Relaxed structures from a DFT study of the aqueous equilibrium [Ru(H2O)6]³⁺ + C10H12N2O8⁴⁻ ⇌ [Ru(C10H12N2O8)(H2O)]⁻ + 5 H2O; ligand, in any protonation state: ethylenediaminetetraacetate

They can include metastable forms and fragments. Learned potentials proposed many of the starting structures.

A dissolved species (10 C, 12 H, 2 N, 8 O and 1 Ru atoms, charge -1, doublet), relaxed in B3LYP-D4 in a continuum of water:
33
pbc="F F F"
Ru -0.392 -1.112 0.105
O 0.276 -1.186 2.041
C 1.449 -0.715 2.286
O 1.967 -0.699 3.408
C 2.223 -0.175 1.092
N 1.435 -0.164 -0.186
C 2.128 -0.967 -1.234
C 1.893 -2.465 -0.993
O 0.801 -2.776 -0.374
O 2.7 -3.293 -1.428
C 1.082 1.232 -0.608
C -0.077 1.732 0.242
N -1.237 0.788 0.114
C -2.178 0.818 1.266
C -2.904 -0.528 1.372
O -2.265 -1.55 0.893
O -4.001 -0.606 1.929
C -1.98 0.994 -1.173
C -1.67 -0.053 -2.231
O -1.031 -1.102 -1.824
O -2.062 0.102 -3.39
H 3.116 -0.802 0.965
H 2.572 0.841 1.323
H 1.685 -0.723 -2.211
H 3.201 -0.734 -1.268
H 0.811 1.203 -1.671
H 1.954 1.894 -0.5
H -0.375 2.744 -0.07
H 0.204 1.774 1.302
H -1.597 0.946 2.191
H -2.892 1.649 1.182
H -3.06 0.932 -0.979
H -1.779 1.998 -1.571

A dissolved species (10 C, 14 H, 2 N, 9 O and 1 Ru atoms, charge -1, doublet), relaxed in B3LYP-D4 in a continuum of water:
36
pbc="F F F"
Ru -1.012 -0.4 -0.257
O -1.552 1.56 -0.499
C -1.071 2.44 0.313
O -1.32 3.648 0.243
C -0.201 1.899 1.437
N 0.321 0.528 1.16
C 0.623 -0.192 2.438
C -0.447 -0.336 3.533
O -1.677 -0.16 3.286
O 0.013 -0.662 4.65
C 1.638 0.593 0.413
C 1.457 0.773 -1.081
N 0.559 -0.304 -1.594
C -0.061 0.017 -2.908
C -1.434 -0.643 -3.043
O -2.069 -0.868 -1.925
O -1.915 -0.881 -4.149
C 1.231 -1.645 -1.625
C 0.686 -2.635 -0.604
O -0.355 -2.258 0.084
O 1.211 -3.738 -0.472
H 0.624 2.591 1.657
H -0.853 1.854 2.318
H 1.486 0.308 2.905
H 0.941 -1.209 2.171
H 2.166 -0.348 0.612
H 2.25 1.408 0.825
H 0.996 1.738 -1.322
H 2.436 0.73 -1.583
H 0.594 -0.267 -3.743
H -0.232 1.102 -2.957
H 2.313 -1.533 -1.469
H 1.095 -2.1 -2.616
O -2.705 -0.632 1.024
H -3.381 0.036 0.825
H -2.358 -0.415 1.956

A dissolved species (10 C, 14 H, 2 N, 9 O and 1 Ru atoms, charge -1, doublet), relaxed in B3LYP-D4 in a continuum of water:
36
pbc="F F F"
Ru -1.097 -0.158 -0.103
O 1.008 -3.181 3.281
C 0.37 -2.249 2.744
O -0.819 -1.927 3.041
C 1.153 -1.512 1.645
N 0.677 -0.192 1.121
C 0.48 0.781 2.236
C -0.547 1.855 1.912
O -1.364 1.578 0.953
O -0.6 2.891 2.583
C 1.764 0.286 0.18
C 1.257 1.292 -0.834
N 0.091 0.702 -1.556
C -0.772 1.717 -2.22
C -2.224 1.239 -2.287
O -2.593 0.407 -1.352
O -2.993 1.675 -3.14
C 0.5 -0.373 -2.52
C 0.066 -1.774 -2.109
O -0.706 -1.866 -1.062
O 0.423 -2.748 -2.766
H 2.174 -1.37 2.03
H 1.22 -2.198 0.79
H 0.078 0.242 3.104
H 1.437 1.235 2.528
H 2.154 -0.6 -0.337
H 2.588 0.716 0.766
H 2.06 1.545 -1.542
H 0.923 2.22 -0.356
H -0.772 2.629 -1.606
H -0.397 1.972 -3.221
H 1.59 -0.364 -2.66
H 0.05 -0.174 -3.503
O -2.438 -1.054 1.302
H -2.899 -1.819 0.922
H -1.842 -1.421 2.039

A dissolved species (10 C, 12 H, 2 N, 8 O and 1 Ru atoms, charge -1, doublet), relaxed in B3LYP-D4 in a continuum of water:
33
pbc="F F F"
Ru 0.932 0.631 -0.132
O 0.993 2.445 -1.202
C -0.041 2.595 -1.965
O -0.162 3.509 -2.788
C -1.155 1.536 -1.844
N -1.089 0.898 -0.505
C -1.664 1.804 0.539
C -0.741 2.013 1.73
O 0.446 1.503 1.625
O -1.129 2.639 2.716
C -1.63 -0.503 -0.396
C -0.96 -1.251 0.765
N 0.535 -1.273 0.585
C 1.353 -1.402 1.816
C 2.74 -0.77 1.581
O 2.819 0.137 0.661
O 3.694 -1.123 2.282
C 0.958 -2.278 -0.44
C 1.254 -1.666 -1.801
O 1.224 -0.371 -1.861
O 1.508 -2.387 -2.765
H -0.97 0.771 -2.61
H -2.138 1.989 -2.031
H -1.851 2.794 0.102
H -2.632 1.415 0.887
H -1.44 -1.008 -1.351
H -2.719 -0.478 -0.24
H -1.351 -2.278 0.815
H -1.174 -0.764 1.724
H 1.457 -2.451 2.127
H 0.867 -0.843 2.626
H 1.877 -2.778 -0.106
H 0.189 -3.056 -0.548

A dissolved species (10 C, 12 H, 2 N, 8 O and 1 Ru atoms, charge -1, doublet), relaxed in B3LYP-D4 in a continuum of water:
33
pbc="F F F"
Ru 0.288 1.146 -0.057
O 2.117 0.742 0.776
C 2.146 -0.054 1.789
O 3.181 -0.388 2.374
C 0.802 -0.568 2.282
N -0.351 -0.191 1.399
C -1.384 0.551 2.177
C -0.934 2.002 2.398
O -0.137 2.491 1.504
O -1.371 2.643 3.359
C -0.878 -1.37 0.635
C 0.054 -1.667 -0.532
N 0.183 -0.444 -1.392
C 1.433 -0.394 -2.197
C 1.793 1.065 -2.503
O 2.496 1.346 -3.476
O 1.36 1.941 -1.65
C -1.017 -0.257 -2.272
C -1.979 0.81 -1.773
O -1.532 1.589 -0.842
O -3.095 0.926 -2.283
H 0.85 -1.66 2.391
H 0.642 -0.151 3.286
H -1.595 0.051 3.132
H -2.31 0.584 1.585
H -1.887 -1.119 0.284
H -0.959 -2.246 1.295
H -0.33 -2.51 -1.126
H 1.057 -1.933 -0.175
H 1.341 -0.981 -3.122
H 2.254 -0.81 -1.597
H -0.688 0.066 -3.269
H -1.548 -1.211 -2.399

A dissolved species (10 C, 14 H, 2 N, 9 O and 1 Ru atoms, charge -1, doublet), relaxed in B3LYP-D4 in a continuum of water:
36
pbc="F F F"
Ru -0.121 0.834 0.733
O -3.134 1.607 -1.101
C -2.623 1.117 -2.151
O -3.047 1.326 -3.31
C -1.377 0.217 -2.098
N -0.942 -0.419 -0.814
C -2.06 -1.201 -0.209
C -1.915 -1.37 1.295
O -1.134 -0.526 1.881
O -2.559 -2.239 1.892
C 0.215 -1.326 -1.186
C 1.138 -1.614 -0.019
N 1.583 -0.319 0.578
C 2.565 0.408 -0.292
C 2.021 1.694 -0.9
O 0.828 2.063 -0.528
O 2.706 2.341 -1.689
C 2.097 -0.456 1.969
C 1.831 0.814 2.778
O 0.801 1.522 2.405
O 2.521 1.095 3.756
H -1.541 -0.589 -2.83
H -0.536 0.823 -2.463
H -2.995 -0.644 -0.355
H -2.163 -2.178 -0.703
H -0.179 -2.265 -1.602
H 0.773 -0.821 -1.984
H 0.638 -2.191 0.767
H 2.006 -2.196 -0.367
H 3.448 0.681 0.302
H 2.913 -0.247 -1.103
H 1.541 -1.264 2.467
H 3.165 -0.713 1.98
O -1.783 2.156 0.965
H -2.388 1.951 0.173
H -2.292 1.932 1.761

A dissolved species (10 C, 12 H, 2 N, 8 O and 1 Ru atoms, charge -1, doublet), relaxed in B3LYP-D4 in a continuum of water:
33
pbc="F F F"
Ru -1.046 -0.467 -0.306
O -1.194 -1.388 1.51
C -0.136 -1.97 1.968
O -0.077 -2.519 3.071
C 1.071 -1.995 1.042
N 0.921 -1.124 -0.171
C 1.171 -1.911 -1.411
C -0.067 -2.75 -1.754
O -1.199 -2.281 -1.335
O 0.045 -3.773 -2.435
C 1.743 0.126 -0.061
C 1.038 1.112 0.861
N -0.343 1.381 0.338
C -0.323 2.334 -0.821
C -0.559 1.666 -2.168
O -0.944 0.435 -2.135
O -0.415 2.313 -3.209
C -1.308 1.843 1.373
C -2.738 1.496 0.941
O -3.695 2.143 1.377
O -2.856 0.473 0.156
H 1.971 -1.709 1.603
H 1.205 -3.039 0.726
H 1.328 -1.211 -2.245
H 2.064 -2.543 -1.311
H 1.859 0.542 -1.069
H 2.746 -0.111 0.325
H 0.939 0.703 1.874
H 1.608 2.05 0.928
H 0.629 2.883 -0.843
H -1.122 3.077 -0.692
H -1.201 2.92 1.567
H -1.11 1.297 2.306

A dissolved species (10 C, 16 H, 2 N, 10 O and 1 Ru atoms, charge -1, doublet), relaxed in B3LYP-D4 in a continuum of water:
39
pbc="F F F"
Ru -0.731 -0.37 -0.565
O -1.235 1.544 -0.961
C -0.374 2.231 -1.659
O -0.621 3.337 -2.135
C 0.981 1.566 -1.875
N 1.192 0.485 -0.876
C 2.33 -0.406 -1.244
C 2.33 -1.209 -2.555
O 3.403 -1.815 -2.768
O 1.332 -1.23 -3.336
C 1.527 1.117 0.455
C 1.11 0.208 1.585
N -0.371 -0.074 1.51
C -1.072 1.042 2.212
C -2.605 1.087 2.32
O -3.028 2.045 3.003
O -3.347 0.216 1.774
C -0.639 -1.391 2.148
C -0.213 -2.525 1.221
O -0.063 -2.202 -0.031
O -0.039 -3.664 1.652
H 0.98 1.131 -2.884
H 1.788 2.311 -1.823
H 2.458 -1.135 -0.434
H 3.241 0.213 -1.267
H 1.007 2.08 0.52
H 2.606 1.325 0.503
H 1.351 0.663 2.557
H 1.645 -0.748 1.529
H -0.694 1.069 3.247
H -0.767 1.98 1.733
H -0.123 -1.469 3.116
H -1.718 -1.494 2.325
O -1.01 -0.817 -2.589
O -2.688 -1.065 -0.267
H -1.557 -1.606 -2.73
H -0.072 -1.011 -2.969
H -3.034 -0.572 0.565
H -3.28 -0.846 -1.004

A dissolved species with 12 outer waters (10 C, 36 H, 2 N, 20 O and 1 Ru atoms, charge -1, doublet), relaxed in B3LYP-D4 in a continuum of water:
69
pbc="F F F"
Ru -0.611 0.498 0.245
O 0.382 0.418 2.04
C 1.635 0.718 2.048
O 2.354 0.65 3.052
C 2.232 1.154 0.724
N 1.244 1.163 -0.407
C 1.647 0.183 -1.46
C 1.285 -1.238 -1.014
O 0.263 -1.35 -0.244
O 1.947 -2.211 -1.419
C 0.977 2.556 -0.901
C 0.062 3.267 0.092
N -1.208 2.481 0.275
C -1.884 2.696 1.584
C -2.672 1.443 1.976
O -2.323 0.343 1.379
O -3.537 1.488 2.854
C -2.161 2.705 -0.859
C -2.079 1.617 -1.912
O -1.532 0.508 -1.548
O -2.561 1.787 -3.041
H 3.056 0.467 0.487
H 2.671 2.153 0.847
H 1.076 0.392 -2.376
H 2.717 0.265 -1.69
H 0.516 2.48 -1.893
H 1.921 3.109 -1.009
H -0.169 4.283 -0.261
H 0.545 3.349 1.074
H -1.116 2.846 2.356
H -2.538 3.579 1.567
H -3.192 2.682 -0.478
H -2 3.693 -1.311
O 3.42 -3.355 2.293
H 2.916 -2.852 2.975
H 2.741 -3.765 1.708
O -1.597 -0.108 -4.858
H -1.978 0.525 -4.206
H -1.805 -0.983 -4.498
O -0.635 -1.636 3.636
H -1.569 -1.453 3.89
H -0.343 -0.843 3.136
O -0.848 -3.275 1.403
H -0.512 -2.637 0.736
H -0.723 -2.793 2.256
O 1.605 -4.386 0.452
H 1.703 -3.707 -0.25
H 0.739 -4.175 0.862
O 1.185 0.272 -5.097
H 0.228 0.089 -4.973
H 1.658 -0.504 -4.728
O 2.735 -1.867 -4.088
H 2.518 -2.045 -3.146
H 2.568 -2.705 -4.545
O -3.379 -1.166 4.064
H -3.501 -0.243 3.761
H -3.561 -1.688 3.252
O 4.473 -1.88 0.181
H 4.126 -2.348 0.977
H 3.759 -1.976 -0.473
O 2.105 -1.88 4.27
H 2.24 -0.962 3.95
H 1.133 -1.985 4.221
O -3.347 4.308 -3.932
H -3.062 3.426 -3.605
H -2.604 4.62 -4.47
O -3.491 -2.206 1.404
H -2.652 -2.716 1.359
H -3.188 -1.28 1.303

A dissolved species with 12 outer waters (10 C, 36 H, 2 N, 20 O and 1 Ru atoms, charge -1, doublet), relaxed in B3LYP-D4 in a continuum of water:
69
pbc="F F F"
Ru 1.381 -0.737 -0.338
O 1.778 -0.957 1.639
C 2.759 -0.274 2.112
O 3.041 -0.247 3.32
C 3.613 0.477 1.11
N 2.965 0.6 -0.237
C 3.918 0.208 -1.311
C 3.979 -1.318 -1.398
O 2.923 -1.95 -0.998
O 4.972 -1.879 -1.873
C 2.348 1.957 -0.429
C 1.023 2.023 0.318
N 0.133 0.916 -0.169
C -0.922 0.505 0.801
C -1.334 -0.944 0.536
O -0.467 -1.707 -0.015
O -2.465 -1.336 0.895
C -0.477 1.236 -1.504
C 0.042 0.36 -2.628
O 0.894 -0.542 -2.321
O -0.383 0.534 -3.785
H 4.549 -0.092 1.014
H 3.876 1.469 1.501
H 3.532 0.572 -2.274
H 4.915 0.638 -1.145
H 2.197 2.104 -1.506
H 3.032 2.739 -0.07
H 0.539 2.998 0.158
H 1.165 1.891 1.398
H -0.505 0.541 1.816
H -1.787 1.179 0.757
H -1.567 1.109 -1.452
H -0.291 2.289 -1.76
O 4.921 1.536 4.339
H 4.256 0.916 3.962
H 4.418 2.338 4.541
O -3.363 -3.408 -0.713
H -4.252 -3.645 -0.41
H -3.051 -2.725 -0.075
O -3.275 0.099 3.264
H -3.041 -0.456 2.493
H -2.412 0.356 3.669
O -4.564 0.305 -0.121
H -4.535 1.072 0.495
H -3.866 -0.291 0.217
O -1.272 -1.992 -4.811
H -2.062 -2.095 -4.229
H -0.887 -1.136 -4.538
O -2.672 2.003 -4.111
H -2.54 2.85 -3.658
H -1.813 1.525 -4.006
O -4.505 0.325 -2.864
H -3.854 0.964 -3.236
H -4.477 0.432 -1.884
O 0.917 -1.05 4.894
H 1.719 -0.818 4.368
H 1.213 -1.056 5.817
O -0.934 0.925 4.454
H -0.255 0.22 4.606
H -0.483 1.593 3.915
O -4.273 2.23 1.881
H -3.924 1.509 2.468
H -5.102 2.514 2.295
O 4.857 -4.65 -2.067
H 5.722 -4.911 -2.416
H 4.901 -3.667 -2
O -3.537 -2.231 -3.247
H -3.886 -1.317 -3.1
H -3.463 -2.629 -2.35

A dissolved species with 12 outer waters (10 C, 38 H, 2 N, 21 O and 1 Ru atoms, charge -1, doublet), relaxed in B3LYP-D4 in a continuum of water:
72
pbc="F F F"
Ru 0 1.014 -0.664
O 1.633 -0.911 3.413
C 1.073 0 2.751
O -0.128 0.363 2.9
C 1.989 0.679 1.727
N 1.437 1.704 0.788
C 0.838 2.857 1.53
C -0.36 3.462 0.823
O -0.826 2.816 -0.185
O -0.867 4.509 1.257
C 2.603 2.166 -0.061
C 2.154 2.753 -1.384
N 1.302 1.749 -2.092
C 0.432 2.343 -3.144
C -0.855 1.534 -3.312
O -1.261 0.891 -2.246
O -1.485 1.549 -4.364
C 2.105 0.606 -2.639
C 1.851 -0.718 -1.937
O 0.913 -0.732 -1.033
O 2.493 -1.723 -2.239
H 2.81 1.143 2.299
H 2.431 -0.119 1.118
H 0.469 2.503 2.499
H 1.595 3.631 1.717
H 3.243 1.292 -0.237
H 3.196 2.9 0.502
H 3.031 3.014 -1.996
H 1.555 3.661 -1.243
H 0.128 3.348 -2.818
H 0.962 2.434 -4.102
H 3.179 0.832 -2.59
H 1.86 0.459 -3.7
O -1.445 0.249 0.681
H -1.793 -0.667 0.498
H -1.046 0.252 1.593
O -2.05 -1.332 3.958
H -1.395 -0.656 3.667
H -1.51 -2.153 3.929
O -3.93 1.449 1.022
H -3.015 1.152 0.833
H -3.854 2.416 1.189
O -1.19 -3.211 -3.091
H -0.484 -2.835 -3.638
H -0.803 -3.267 -2.185
O -3.069 -1.254 -2.405
H -2.448 -1.941 -2.741
H -2.522 -0.439 -2.379
O 0.928 -4.451 1.569
H 0.47 -4.038 0.79
H 0.95 -5.404 1.396
O -3.637 4.223 1.402
H -2.675 4.396 1.282
H -4.065 4.682 0.664
O -0.291 -3.139 -0.452
H 0.215 -2.305 -0.586
H -1.158 -2.836 -0.098
O -4.236 -1.099 2.271
H -4.233 -0.159 1.991
H -3.475 -1.18 2.897
O 0.057 -3.18 3.906
H 0.282 -3.71 3.11
H 0.615 -2.374 3.815
O 3.174 -2.799 2.002
H 2.723 -2.085 2.501
H 2.456 -3.442 1.82
O -2.714 -2.049 0.192
H -3.038 -1.767 -0.699
H -3.395 -1.808 0.867
O 4.412 -1.632 -4.269
H 3.968 -1.955 -5.067
H 3.72 -1.662 -3.571

A dissolved species with 12 outer waters (10 C, 38 H, 2 N, 21 O and 1 Ru atoms, charge -1, doublet), relaxed in B3LYP-D4 in a continuum of water:
72
pbc="F F F"
Ru -0.645 1.376 -0.438
O 1.552 -1.801 2.664
C 0.961 -0.765 2.258
O -0.143 -0.355 2.706
C 1.698 -0.034 1.134
N 1.216 1.296 0.648
C 1.127 2.275 1.772
C 0.106 3.369 1.517
O -0.785 3.116 0.625
O 0.122 4.412 2.187
C 2.243 1.745 -0.373
C 1.69 2.769 -1.341
N 0.456 2.215 -1.975
C -0.421 3.257 -2.573
C -1.884 2.82 -2.544
O -2.206 1.984 -1.588
O -2.703 3.278 -3.334
C 0.761 1.135 -2.967
C 0.393 -0.26 -2.491
O -0.33 -0.351 -1.416
O 0.765 -1.238 -3.145
H 2.742 0.085 1.465
H 1.711 -0.716 0.273
H 0.777 1.749 2.669
H 2.114 2.706 1.99
H 2.57 0.851 -0.919
H 3.121 2.149 0.152
H 2.444 3.003 -2.108
H 1.419 3.705 -0.838
H -0.354 4.165 -1.957
H -0.109 3.508 -3.596
H 1.825 1.154 -3.242
H 0.188 1.31 -3.888
O -1.911 0.558 1.054
H -2.556 -0.123 0.725
H -1.322 0.142 1.74
O -0.408 -3.75 2.492
H -1.109 -3.295 3.014
H 0.38 -3.185 2.659
O 3.946 -2.758 1.652
H 3.089 -2.393 1.973
H 3.82 -2.898 0.688
O -3.882 -1.019 0.181
H -3.701 -1.833 -0.349
H -4.305 -0.363 -0.426
O 1.159 -3.712 -1.92
H 1.005 -2.892 -2.44
H 0.517 -3.604 -1.178
O 3.677 -3.185 -1.118
H 4.236 -3.937 -1.366
H 2.75 -3.452 -1.369
O -2.015 -2.017 3.941
H -2.879 -1.779 3.529
H -1.365 -1.371 3.582
O -0.732 -2.967 -0.092
H -0.572 -2.013 -0.208
H -0.637 -3.186 0.872
O 2.109 4.922 4.039
H 1.419 4.73 3.361
H 2.714 5.539 3.603
O -3.215 -3.342 -1.1
H -3.151 -3.276 -2.064
H -2.281 -3.275 -0.772
O -4.783 1.029 -1.378
H -3.89 1.425 -1.515
H -5.102 0.813 -2.267
O 3.717 -1.14 -3.057
H 2.764 -1.124 -3.258
H 3.792 -1.838 -2.369
O -4.489 -1.448 2.805
H -4.867 -0.631 3.163
H -4.345 -1.266 1.844
